Relaxed structures from a DFT study of VF4 (P21/c)

They can include metastable forms and reference structures, such as a clean host or a free molecule. Learned potentials proposed many of the starting structures, and made any amorphous part.

A crystal (VF4, net moment 2 μB), relaxed in rev-vdW-DF2:
{"group": "P2_1/c", "cell": {"a": 5.417, "b": 5.017, "c": 5.344, "beta": 118.02}, "sites": [["F", "4e", 0.0961, 0.6867, 0.8517], ["F", "4e", 0.3419, 0.1152, 0.1377], ["V", "2a", 0, 0, 0]]}
